Relaxed surfaces of SbPdPt4Si (P4/mmm)

Miller indices refer to the conventional cell with roughly a = 4.0 Å, c = 7.2 Å. A slab's termination, or an adsorbate's site, needn't be the most stable one. Unless it was free, the lattice is the bulk crystal's, which may come from another functional.

A (112) slab (5 Pd, 20 Pt, 5 Sb and 5 Si atoms), relaxed in r2SCAN:
35
Lattice="5.6041 0 0 0 9.0746 0 0 0 23.5153" pbc="T T F"
Pd 2.802 5.759 7.203
Pt 1.414 3.229 7.302
Pt 4.19 3.229 7.302
Sb 0 5.727 7.299
Si 0 1.179 7.364
Pt 1.372 8.204 7.584
Pt 4.232 8.204 7.584
Pt 1.407 1.345 9.338
Pt 4.197 1.345 9.338
Sb 2.802 3.933 9.487
Si 2.802 8.392 9.482
Pd 0 3.841 9.745
Pt 1.399 6.334 9.732
Pt 4.205 6.334 9.732
Pt 1.411 8.652 11.463
Pt 4.193 8.652 11.463
Sb 0 2.153 11.758
Pd 2.802 2.153 11.758
Si 0 6.69 11.758
Pt 1.411 4.728 12.052
Pt 4.193 4.728 12.052
Pd 0 0.465 13.77
Pt 1.399 7.046 13.783
Pt 4.205 7.046 13.783
Sb 2.802 0.373 14.029
Si 2.802 4.988 14.033
Pt 1.407 2.961 14.177
Pt 4.197 2.961 14.177
Pt 1.372 5.177 15.932
Pt 4.232 5.177 15.932
Pt 1.414 1.077 16.213
Pt 4.19 1.077 16.213
Si 0 3.127 16.151
Sb 0 7.654 16.216
Pd 2.802 7.622 16.312

A (001) slab (4 Pd, 16 Pt, 4 Sb and 4 Si atoms), relaxed in r2SCAN:
28
Lattice="5.6041 0 0 0 5.6041 0 0 0 28.5549" pbc="T T F"
Pd 2.802 0 7.33
Sb 0 0 7.503
Pt 1.43 1.432 9.266
Pt 4.174 1.432 9.266
Pt 1.43 4.172 9.266
Pt 4.174 4.172 9.266
Si 2.802 0 10.698
Si 0 2.802 10.677
Pt 1.401 1.403 12.165
Pt 4.203 1.403 12.165
Pt 1.401 4.201 12.165
Pt 4.203 4.201 12.165
Sb 0 0 14.249
Pd 2.802 0 14.294
Pd 0 2.802 14.261
Sb 2.802 2.802 14.306
Pt 1.401 1.399 16.39
Pt 4.203 1.399 16.39
Pt 1.401 4.205 16.39
Pt 4.203 4.205 16.39
Si 2.802 0 17.878
Si 0 2.802 17.857
Pt 1.372 1.37 19.289
Pt 4.232 1.37 19.289
Pt 1.372 4.234 19.289
Pt 4.232 4.234 19.289
Sb 2.802 2.802 21.052
Pd 0 2.802 21.225

A (111) slab (8 Pd, 32 Pt, 8 Sb and 8 Si atoms), relaxed in r2SCAN:
56
Lattice="5.6041 0 0 0 15.3355 0 0 0 24.713" pbc="T T F"
Si 0 2.1 7.426
Pt 1.413 0.34 7.974
Pt 4.192 0.34 7.974
Pt 1.418 8.097 8.106
Pt 4.186 8.097 8.106
Pd 0 5.639 8.238
Pd 2.802 13.225 8.229
Sb 0 13.204 8.412
Sb 2.802 5.769 8.464
Pt 1.427 3.217 8.908
Pt 4.177 3.217 8.908
Pt 1.421 10.82 8.948
Pt 4.183 10.82 8.948
Si 2.802 1.2 9.692
Si 0 8.964 9.727
Pt 1.397 14.562 10.525
Pt 4.207 14.562 10.525
Pt 1.395 6.926 10.619
Pt 4.209 6.926 10.619
Sb 0 4.545 10.816
Sb 2.802 12.2 10.78
Pd 2.802 4.481 11.312
Pt 1.405 2.013 11.447
Pt 4.199 2.013 11.447
Pd 0 12.118 11.393
Pt 1.401 9.654 11.521
Pt 4.203 9.654 11.521
Si 0 0.253 12.303
Si 2.802 7.915 12.41
Pt 1.401 13.849 13.192
Pt 4.203 13.849 13.192
Pt 1.397 6.155 13.266
Pt 4.207 6.155 13.266
Pd 2.802 11.385 13.32
Pd 0 3.687 13.401
Sb 2.802 3.623 13.897
Sb 0 11.303 13.932
Pt 1.407 1.242 14.094
Pt 4.197 1.242 14.094
Pt 1.405 8.942 14.188
Pt 4.199 8.942 14.188
Si 0 6.968 15.021
Si 2.802 14.539 14.986
Pt 1.375 4.951 15.805
Pt 4.229 4.951 15.805
Pt 1.381 12.683 15.764
Pt 4.223 12.683 15.764
Sb 0 2.399 16.249
Sb 2.802 10.299 16.301
Pd 2.802 2.528 16.475
Pd 0 10.278 16.484
Pt 1.384 0.071 16.607
Pt 4.22 0.071 16.607
Pt 1.389 7.828 16.739
Pt 4.215 7.828 16.739
Si 2.802 6.068 17.287

A (102) slab (8 Pd, 32 Pt, 8 Sb and 8 Si atoms), relaxed in r2SCAN with the first 22 atoms held:
56
Lattice="7.9253 0 0 0 10.6656 0 0 0 24.8874" pbc="T T F"
Pt 1.981 3.355 10.865
Pt 5.944 3.355 10.865
Si 1.981 0.916 11.118
Si 5.944 0.916 11.118
Pd 1.981 6.249 11.118
Pd 5.944 6.249 11.118
Pt 1.981 9.143 11.37
Pt 5.944 9.143 11.37
Pt 0 1.883 12.191
Pt 3.963 1.883 12.191
Sb 0 4.776 12.444
Sb 3.963 4.776 12.444
Pt 0 7.67 12.696
Pt 3.963 7.67 12.696
Pt 1.981 0.41 13.517
Pt 5.944 0.41 13.517
Pd 1.981 3.304 13.77
Pd 5.944 3.304 13.77
Si 1.981 8.637 13.77
Si 5.944 8.637 13.77
Pt 1.981 6.198 14.022
Pt 5.944 6.198 14.022
Sb 0 0.267 7.402
Sb 3.963 7.731 7.496
Pt 0 2.886 7.618
Pt 3.963 2.934 7.637
Pt 1.997 6.327 8.39
Pt 5.928 6.327 8.39
Si 1.981 3.888 8.485
Si 5.944 3.888 8.485
Pd 2.049 9.193 8.543
Pd 5.877 9.193 8.543
Pt 2.068 1.337 8.731
Pt 5.857 1.337 8.731
Pt 0 4.822 9.614
Pt 3.963 4.888 9.617
Sb 0 7.74 9.703
Pt 0 10.572 10.067
Pt 3.963 10.571 10.08
Pt 0 9.647 14.807
Pt 3.963 9.646 14.82
Sb 3.963 1.812 15.185
Pt 0 4.665 15.27
Pt 3.963 4.73 15.273
Pt 1.895 8.216 16.157
Pt 6.031 8.216 16.157
Pd 1.914 0.36 16.344
Pd 6.011 0.36 16.344
Si 1.982 5.665 16.403
Si 5.944 5.665 16.403
Pt 1.966 3.226 16.497
Pt 5.96 3.226 16.497
Pt 0 6.619 17.251
Pt 3.963 6.667 17.269
Sb 0 1.822 17.391
Sb 3.963 9.285 17.486

A (223) slab (9 Pd, 36 Pt, 9 Sb and 9 Si atoms), relaxed in r2SCAN with the first 21 atoms held:
63
Lattice="5.6041 0 0 2.802 16.5661 0 0 0 24.671" pbc="T T F"
Pt 1.401 7.27 10.762
Pt 4.203 7.27 10.762
Sb 2.802 4.728 10.891
Pd 5.604 4.728 10.891
Pt 1.401 2.187 11.02
Pt 4.203 2.187 11.02
Si 2.802 0.231 11.495
Pt 4.203 14.842 11.969
Pt 7.005 14.842 11.969
Pd 2.802 12.301 12.098
Sb 5.604 12.301 12.098
Pt 4.203 9.759 12.228
Pt 7.005 9.759 12.228
Si 5.604 7.804 12.702
Pt 1.401 5.848 13.176
Pt 4.203 5.848 13.176
Pd 2.802 3.307 13.306
Sb 5.604 3.307 13.306
Pt 1.401 0.765 13.435
Pt 4.203 0.765 13.435
Si 2.802 15.376 13.909
Sb 5.605 15.118 7.233
Pd 2.802 15.303 7.152
Pt 1.445 1.165 7.377
Pt 4.158 1.165 7.378
Pt 4.173 12.743 7.523
Pt 7.036 12.743 7.524
Si 5.605 10.759 7.883
Pd 2.802 6.299 8.398
Sb 5.604 6.265 8.431
Pt 4.232 8.772 8.387
Pt 6.978 8.772 8.387
Pt 1.451 3.77 8.649
Pt 4.152 3.77 8.649
Si 5.604 1.862 9.069
Sb 2.802 13.803 9.59
Pt 4.195 16.235 9.589
Pt 7.014 16.235 9.59
Pt 4.199 11.192 9.836
Pt 7.009 11.192 9.836
Pd 5.604 13.742 9.808
Si 2.802 9.238 10.267
Pt 4.2 13.422 14.346
Pt 7.008 13.422 14.347
Pd 5.604 10.879 14.405
Pt 4.202 8.371 14.628
Pt 7.006 8.371 14.628
Sb 2.802 10.807 14.592
Si 2.802 6.326 15.115
Pt 1.416 4.289 15.584
Pt 4.189 4.29 15.584
Sb 2.802 1.608 15.737
Pd 5.603 1.788 15.782
Pt 4.209 15.816 15.834
Pt 6.998 15.816 15.834
Si 5.604 13.876 16.305
Pt 4.176 11.92 16.663
Pt 7.031 11.919 16.663
Pt 1.418 6.962 16.977
Pt 4.187 6.961 16.977
Sb 5.605 9.445 16.972
Pd 2.803 9.457 17.04
Si 5.605 5.143 17.227

A (113) slab (12 Pd, 48 Pt, 12 Sb and 12 Si atoms), relaxed in r2SCAN:
84
Lattice="5.6041 0 0 0 22.055 0 0 0 25.1615" pbc="T T F"
Sb 2.802 20.325 7.205
Pd 0 19.983 7.275
Pt 1.406 0.414 7.877
Pt 4.198 0.414 7.877
Pt 1.386 11.47 7.989
Pt 4.218 11.47 7.989
Si 2.802 2.406 8.084
Si 0 13.406 8.226
Pt 1.454 15.351 8.371
Pt 4.15 15.351 8.371
Pt 1.385 4.398 8.451
Pt 4.219 4.398 8.451
Pd 2.802 17.93 8.612
Pd 0 6.84 8.699
Sb 0 17.621 8.718
Sb 2.802 6.832 8.875
Pt 1.385 9.136 9.564
Pt 4.219 9.136 9.564
Pt 1.397 20.197 9.679
Pt 4.207 20.197 9.679
Si 0 0.167 9.836
Si 2.802 11.169 9.819
Pt 1.398 2.151 10.043
Pt 4.206 2.151 10.043
Pt 1.412 13.247 10.238
Pt 4.192 13.247 10.238
Sb 0 4.848 10.709
Sb 2.802 15.724 10.716
Pd 0 15.731 10.842
Pd 2.802 4.486 11.016
Pt 1.433 7.049 11.444
Pt 4.171 7.049 11.444
Pt 1.39 18.087 11.45
Pt 4.214 18.087 11.45
Si 0 9.014 11.582
Si 2.802 20.092 11.681
Pt 1.409 10.958 11.773
Pt 4.195 10.958 11.773
Pt 1.387 0.046 11.857
Pt 4.217 0.046 11.857
Pd 0 2.751 12.384
Sb 2.802 2.376 12.578
Sb 0 13.619 12.583
Pd 2.802 13.244 12.777
Pt 1.415 15.949 13.305
Pt 4.189 15.949 13.305
Pt 1.393 5.037 13.389
Pt 4.211 5.037 13.389
Si 0 17.957 13.481
Si 2.802 6.981 13.58
Pt 1.369 8.946 13.718
Pt 4.235 8.946 13.718
Pt 1.412 19.963 13.711
Pt 4.192 19.963 13.711
Pd 0 11.509 14.145
Pd 2.802 0.264 14.319
Sb 0 0.271 14.446
Sb 2.802 11.147 14.453
Pt 1.39 2.748 14.924
Pt 4.214 2.748 14.924
Pt 1.404 13.844 15.119
Pt 4.2 13.844 15.119
Si 0 4.826 15.343
Si 2.802 15.828 15.326
Pt 1.405 17.853 15.483
Pt 4.199 17.853 15.483
Pt 1.417 6.859 15.598
Pt 4.187 6.859 15.598
Sb 0 9.163 16.287
Sb 2.802 20.429 16.444
Pd 2.802 9.154 16.462
Pd 0 20.12 16.55
Pt 1.417 11.597 16.711
Pt 4.187 11.597 16.711
Pt 1.348 0.644 16.791
Pt 4.256 0.644 16.791
Si 2.802 2.589 16.936
Si 0 13.589 17.078
Pt 1.416 4.524 17.172
Pt 4.188 4.524 17.172
Pt 1.396 15.581 17.285
Pt 4.208 15.581 17.285
Pd 2.802 18.067 17.887
Sb 0 17.725 17.957

A (111) slab (4 Pd, 16 Pt, 4 Sb and 4 Si atoms), relaxed in r2SCAN with the first 11 atoms held:
28
Lattice="5.6041 0 0 2.802 7.6678 0 0 0 23.9367" pbc="T T F"
Sb 2.802 5.62 10.276
Pd 5.604 5.62 10.276
Pt 1.401 3.131 10.804
Pt 4.203 3.131 10.804
Si 2.802 1.274 11.58
Pt 4.203 7.085 12.356
Pt 7.005 7.085 12.356
Pd 2.802 4.596 12.884
Sb 5.604 4.596 12.884
Pt 1.401 2.107 13.412
Pt 4.203 2.107 13.412
Pt 1.445 1.522 7.371
Pt 4.159 1.522 7.371
Sb 5.604 6.596 7.626
Pd 2.802 6.769 7.575
Pt 4.145 4.281 8.205
Pt 7.063 4.281 8.205
Si 5.604 2.467 8.94
Pt 1.391 0.408 9.799
Pt 4.213 0.408 9.799
Si 5.604 0.203 14.191
Pt 4.187 5.952 14.964
Pt 7.021 5.952 14.964
Sb 2.802 3.374 15.542
Pd 5.604 3.56 15.548
Pt 1.376 1.069 15.98
Pt 4.228 1.069 15.98
Si 5.604 6.988 16.5

A (213) slab (16 Pd, 64 Pt, 16 Sb and 16 Si atoms), relaxed in r2SCAN:
112
Lattice="9.0746 0 0 3.4608 17.3804 0 0 0 25.6498" pbc="T T F"
Pd 1.585 0.507 7.227
Pt 7.471 16.355 7.586
Sb 3.232 6.652 7.821
Pt 5.676 7.702 7.76
Sb 5.023 15.264 7.811
Si 7.97 6.538 7.89
Pt 9.97 7.853 7.896
Si 9.663 15.208 7.882
Pt 11.738 16.551 7.852
Pt 6.115 5.059 8.158
Pt 7.757 13.732 8.196
Pd 3.48 3.993 8.336
Pd 5.116 12.631 8.286
Pt 9.984 5.168 8.435
Pt 11.644 13.879 8.412
Sb 3.641 1.36 8.651
Pt 6.045 2.502 8.778
Sb 5.145 10.03 8.881
Pt 7.622 11.175 8.867
Pt 2.651 11.209 9.11
Si 8.064 1.145 9.204
Pt 1.026 2.473 9.157
Si 9.736 9.851 9.195
Pt 9.513 17.134 9.307
Pt 7.748 8.437 9.361
Pt 2.839 8.553 9.768
Pt 4.491 17.205 9.867
Pt 7.84 5.693 10.151
Pt 9.497 14.403 10.173
Pd 7.114 16 10.31
Pd 5.404 7.124 10.406
Pt 4.509 14.479 10.449
Pt 2.776 5.83 10.489
Sb 5.135 4.359 10.586
Sb 6.889 13.121 10.649
Si 11.519 13.083 10.628
Si 9.81 4.386 10.663
Pt 7.817 2.958 10.849
Pt 9.492 11.667 10.85
Pd 4.944 1.442 11.189
Pt 4.48 11.754 11.201
Pt 2.729 3.123 11.29
Pd 6.745 10.1 11.316
Pt 7.672 0.276 11.53
Pt 9.472 8.971 11.49
Pt 4.336 9.084 12.028
Pt 2.607 0.42 12.053
Si 2.386 7.66 12.061
Si 4.116 16.321 12.061
Pt 11.21 14.956 12.209
Pt 9.484 6.278 12.251
Sb 7.098 7.636 12.307
Sb 8.794 16.343 12.291
Pd 6.852 4.941 12.748
Pt 6.066 15.004 12.715
Pt 4.282 6.335 12.795
Pt 9.508 3.578 12.935
Pt 11.292 12.247 12.855
Pd 8.722 13.641 12.902
Sb 8.476 10.947 13.343
Sb 6.78 2.24 13.359
Pt 4.364 3.627 13.441
Pt 6.09 12.304 13.399
Pt 0.431 0.782 13.597
Si 2.383 2.261 13.589
Pt 2.163 9.498 13.622
Si 4.113 10.922 13.588
Pt 4.441 0.926 14.119
Pt 6.101 9.611 14.16
Pd 8.828 8.482 14.334
Pt 2.019 6.828 14.449
Pt 3.77 15.459 14.36
Pd 10.63 17.14 14.461
Pt 6.082 6.916 14.799
Pt 7.757 15.624 14.801
Si 4.055 5.499 15.022
Sb 8.685 5.462 15
Si 5.764 14.197 14.986
Sb 10.438 14.223 15.064
Pt 1.99 4.103 15.201
Pd 10.169 11.458 15.243
Pt 3.723 12.753 15.16
Pd 8.459 2.583 15.34
Pt 6.077 4.179 15.476
Pt 7.734 12.89 15.499
Pt 2.008 1.377 15.783
Pt 3.66 10.029 15.881
Pt 6.061 1.448 16.342
Pt 7.826 10.146 16.288
Si 4.049 0.057 16.446
Pt 3.848 7.373 16.54
Si 5.838 8.731 16.454
Pt 5.473 16.109 16.492
Pt 7.952 7.407 16.783
Sb 10.429 8.553 16.768
Pt 9.529 16.08 16.871
Sb 11.933 17.223 16.999
Pt 3.93 4.703 17.238
Pt 5.59 13.414 17.214
Pd 3.019 14.589 17.314
Pd 1.383 5.952 17.364
Pt 7.817 4.851 17.453
Pt 9.459 13.524 17.491
Pt 3.835 2.031 17.798
Sb 1.476 3.319 17.838
Si 5.911 3.374 17.767
Pt 5.604 10.729 17.754
Sb 3.267 11.931 17.829
Si 7.604 12.045 17.76
Pt 9.898 10.88 17.889
Pt 8.103 2.227 18.063
Pd 1.453 0.695 18.423

A (201) slab (12 Pd, 48 Pt, 12 Sb and 12 Si atoms), relaxed in r2SCAN:
84
Lattice="7.9253 0 0 0 14.8147 0 0 0 25.7348" pbc="T T F"
Sb 7.914 7.02 7.361
Sb 3.968 12.263 7.65
Pd 2.362 14.236 7.736
Pt 3.894 1.64 7.762
Pt 0.062 1.661 7.919
Pt 1.78 8.957 7.961
Pt 6.144 9.007 7.981
Si 5.958 2.922 8.108
Si 1.986 3.057 8.12
Pt 7.901 4.43 8.42
Pt 4.01 4.286 8.473
Pt 1.6 11.597 8.528
Pt 6.31 11.689 8.573
Pd 2.171 6.331 8.777
Pd 5.77 6.365 8.834
Sb 7.831 13.934 8.814
Pt 5.824 0.945 9.559
Pt 3.952 8.415 9.561
Pt 2.113 1.147 9.699
Pt 0.008 8.181 9.869
Si 1.952 9.794 10.158
Si 5.975 9.808 10.168
Pt 3.959 11.183 10.223
Pt 5.951 3.823 10.408
Pt 1.985 3.895 10.433
Pt 0.003 11.157 10.707
Pd 2.072 13.269 10.744
Sb 3.943 5.855 10.83
Sb 7.913 5.706 10.873
Pd 5.843 13.219 10.857
Pt 0.006 0.39 11.286
Pt 3.982 0.438 11.551
Pt 2.051 7.884 11.625
Pt 5.869 7.858 11.582
Si 5.966 1.808 11.815
Si 1.982 1.852 11.922
Pt 7.922 3.181 12.243
Pt 3.974 3.217 12.294
Pt 2.16 10.726 12.409
Pt 5.764 10.732 12.421
Pd 5.929 5.287 12.845
Sb 3.929 12.766 12.757
Pd 1.967 5.288 12.89
Sb 7.891 12.624 12.978
Pt 1.802 14.657 13.313
Pt 6.122 14.663 13.325
Pt 0.011 7.358 13.441
Pt 3.959 7.394 13.491
Si 5.944 8.723 13.813
Si 2.003 8.767 13.92
Pt 6.014 2.691 14.11
Pt 1.907 2.717 14.153
Pt 0.019 10.137 14.184
Pt 3.968 10.185 14.449
Sb 7.905 4.72 14.905
Sb 3.95 4.869 14.862
Pd 1.881 12.17 14.878
Pd 6.035 12.121 14.99
Pt 3.965 14.233 15.028
Pt 5.947 6.68 15.302
Pt 1.988 6.752 15.327
Pt 7.922 14.207 15.511
Si 2.012 0.767 15.566
Si 5.915 0.78 15.577
Pt 3.971 2.394 15.866
Pt 6.076 9.428 16.035
Pt 7.914 2.16 16.174
Pt 1.862 9.63 16.176
Pd 1.807 4.21 16.901
Sb 3.868 11.456 16.921
Pd 6.134 4.244 16.958
Pt 2.348 13.701 17.161
Pt 5.563 13.793 17.206
Pt 3.938 6.145 17.315
Pt 0.047 6.289 17.261
Si 5.948 7.518 17.614
Si 1.996 7.653 17.627
Pt 2.182 1.568 17.754
Pt 5.742 1.618 17.774
Pt 4.024 8.914 17.816
Pt 7.857 8.935 17.973
Pd 6.325 11.153 17.998
Sb 0.005 13.127 18.085
Sb 3.951 3.555 18.374

A (210) slab (12 Pd, 48 Pt, 12 Sb and 12 Si atoms), relaxed in r2SCAN with the first 34 atoms held:
84
Lattice="8.8608 0 0 0 14.2749 0 0 0 24.913" pbc="T T F"
Sb 5.316 0 10.684
Pt 0.886 2.124 10.684
Pt 0.886 5.013 10.684
Sb 5.316 7.137 10.684
Pt 0.886 9.262 10.684
Pt 0.886 12.151 10.684
Pd 7.975 0 11.57
Pt 3.544 2.124 11.57
Si 7.975 3.569 11.57
Pt 3.544 5.013 11.57
Pd 7.975 7.137 11.57
Pt 3.544 9.262 11.57
Si 7.975 10.706 11.57
Pt 3.544 12.151 11.57
Sb 1.772 0 12.456
Pt 6.203 2.124 12.456
Pt 6.203 5.013 12.456
Sb 1.772 7.137 12.456
Pt 6.203 9.262 12.456
Pt 6.203 12.151 12.456
Pd 4.43 0 13.343
Pt 0 2.124 13.343
Si 4.43 3.569 13.343
Pt 0 5.013 13.343
Pd 4.43 7.137 13.343
Pt 0 9.262 13.343
Si 4.43 10.706 13.343
Pt 0 12.151 13.343
Sb 7.089 0 14.229
Pt 2.658 2.124 14.229
Pt 2.658 5.013 14.229
Sb 7.089 7.137 14.229
Pt 2.658 9.262 14.229
Pt 2.658 12.151 14.229
Sb 3.491 7.137 7.19
Pt 8.425 3.673 7.902
Pt 8.425 10.602 7.902
Pd 6.189 7.137 8.047
Pt 1.788 2.201 8.14
Si 6.149 3.573 8.138
Pt 1.78 5.171 8.066
Pt 1.78 9.104 8.066
Si 6.149 10.702 8.138
Pt 1.788 12.074 8.14
Pd 6.251 0 8.248
Sb 8.857 7.137 8.664
Sb 0.151 0 8.789
Pt 4.464 5.047 8.815
Pt 4.464 9.228 8.815
Pt 4.465 2.158 8.866
Pt 4.465 12.117 8.866
Pd 2.814 0 9.61
Pt 7.139 2.12 9.802
Si 2.701 3.617 9.776
Pt 7.102 5.106 9.813
Pt 7.102 9.169 9.813
Si 2.701 10.658 9.776
Pt 7.139 12.155 9.802
Pd 2.703 7.137 9.894
Pd 0.842 0 15.019
Pt 5.303 2.032 15.1
Si 0.843 3.521 15.137
Pt 5.266 5.017 15.111
Pt 5.266 9.258 15.111
Si 0.843 10.754 15.137
Pt 5.303 12.243 15.1
Pd 0.73 7.137 15.303
Pt 7.94 4.98 16.047
Pt 7.94 9.295 16.047
Pt 7.942 2.091 16.098
Sb 3.393 7.137 16.124
Pt 7.942 12.184 16.098
Sb 3.548 0 16.249
Pd 6.154 7.137 16.665
Pt 1.764 1.966 16.847
Si 6.256 3.565 16.775
Pt 1.757 4.936 16.773
Pt 1.757 9.338 16.773
Si 6.256 10.71 16.775
Pt 1.764 12.308 16.847
Pd 6.216 0 16.866
Pt 3.981 3.465 17.011
Pt 3.981 10.81 17.011
Sb 0.053 0 17.723

A (213) slab (8 Pd, 32 Pt, 8 Sb and 8 Si atoms), relaxed in r2SCAN with the first 21 atoms held:
56
Lattice="8.8608 0 0 -1.7722 8.8999 0 0 0 25.2437" pbc="T T F"
Pt 2.658 1.472 10.693
Sb 3.544 4.235 10.845
Si 2.658 8.684 10.845
Pt 4.43 6.997 10.998
Pt 5.316 2.002 11.404
Pd 6.203 4.764 11.556
Pt 7.089 7.526 11.708
Pt 7.975 2.531 12.114
Si 0.886 0.843 12.267
Sb 0 5.293 12.267
Pt 0.886 8.055 12.419
Pt 1.772 3.06 12.825
Pd 2.658 5.822 12.977
Pt 3.544 8.585 13.129
Pt 4.43 3.59 13.535
Si 6.203 1.902 13.688
Sb 5.316 6.352 13.688
Pt 7.975 0.214 13.84
Pt 7.089 4.119 14.246
Pd -0.886 6.881 14.398
Pt 1.772 0.743 14.551
Sb 6.392 3.638 7.29
Pt 5.372 7.796 7.414
Pd 7.9 1.545 7.507
Pt 0.028 4.214 7.713
Pt -0.84 8.207 7.926
Sb 1.693 1.949 8.078
Si 0.881 6.501 8.078
Pt 2.668 4.857 8.363
Pt 1.745 8.715 8.588
Pd 4.415 2.565 8.695
Pt 5.288 5.338 8.881
Pt 6.14 0.458 9.326
Si 6.22 7.586 9.485
Pt -0.935 5.885 9.608
Pt -0.066 0.96 10.035
Pd 0.802 3.673 10.243
Pt 1.75 6.475 10.353
Pt 0.872 4.652 14.958
Si 2.644 2.996 15.084
Sb 1.797 7.506 15.176
Pt 4.431 1.237 15.262
Pt 3.548 5.277 15.558
Pt 7.109 1.859 15.956
Pd 4.655 8.113 16.17
Pt 6.211 5.827 16.374
Pt 0.849 2.384 16.635
Si 7.991 4.122 16.605
Sb -1.607 8.586 16.562
Pt 0.04 6.388 16.981
Pt 3.423 2.993 17.315
Pd 2.659 0.192 17.428
Pt 2.664 6.854 17.645
Si 4.363 5.187 17.79
Sb 5.194 1 17.886
Pt 6.056 3.523 17.887

A (223) slab (9 Pd, 36 Pt, 9 Sb and 9 Si atoms), relaxed in r2SCAN with the first 27 atoms held:
63
Lattice="5.6041 0 0 2.802 16.5661 0 0 0 25.0159" pbc="T T F"
Pt 1.401 7.27 10.632
Pt 4.203 7.27 10.632
Sb 2.802 4.728 10.762
Pd 5.604 4.728 10.762
Pt 1.401 2.187 10.891
Pt 4.203 2.187 10.891
Si 2.802 0.231 11.365
Pt 4.203 14.842 11.84
Pt 7.005 14.842 11.84
Pd 2.802 12.301 11.969
Sb 5.604 12.301 11.969
Pt 4.203 9.759 12.098
Pt 7.005 9.759 12.098
Si 5.604 7.804 12.573
Pt 1.401 5.848 13.047
Pt 4.203 5.848 13.047
Pd 2.802 3.307 13.176
Sb 5.604 3.307 13.176
Pt 1.401 0.765 13.306
Pt 4.203 0.765 13.306
Si 2.802 15.376 13.78
Pt 4.203 13.42 14.254
Pt 7.005 13.42 14.254
Sb 2.802 10.879 14.383
Pd 5.604 10.879 14.383
Pt 4.203 8.337 14.513
Pt 7.005 8.337 14.513
Pd 2.802 15.12 7.14
Sb 5.604 14.926 7.158
Pt 4.152 12.631 7.427
Pt 7.056 12.631 7.426
Si 5.604 10.694 7.788
Pt 4.221 8.74 8.246
Pt 6.989 8.74 8.246
Pd 2.802 6.236 8.26
Sb 5.604 6.266 8.299
Pt 1.44 3.741 8.575
Pt 4.164 3.741 8.575
Si 5.604 1.791 8.936
Pt 4.209 16.393 9.297
Pt 6.999 16.393 9.297
Sb 2.802 13.945 9.529
Pt 4.199 11.175 9.729
Pt 7.009 11.175 9.729
Pd 5.604 13.798 9.652
Si 2.802 9.231 10.141
Si 2.802 6.388 15.009
Pt 1.393 4.455 15.352
Pt 4.21 4.456 15.353
Pd 5.604 1.706 15.645
Pt 4.203 15.752 15.747
Pt 7.005 15.752 15.747
Sb 2.802 1.443 15.901
Si 5.604 13.815 16.209
Pt 4.162 11.874 16.57
Pt 7.046 11.873 16.57
Sb 5.604 9.392 16.85
Pt 1.388 6.909 16.897
Pt 4.216 6.909 16.897
Pd 2.802 9.391 16.875
Si 5.604 4.999 17.321
Pt 1.428 3.107 17.626
Pt 4.176 3.107 17.627
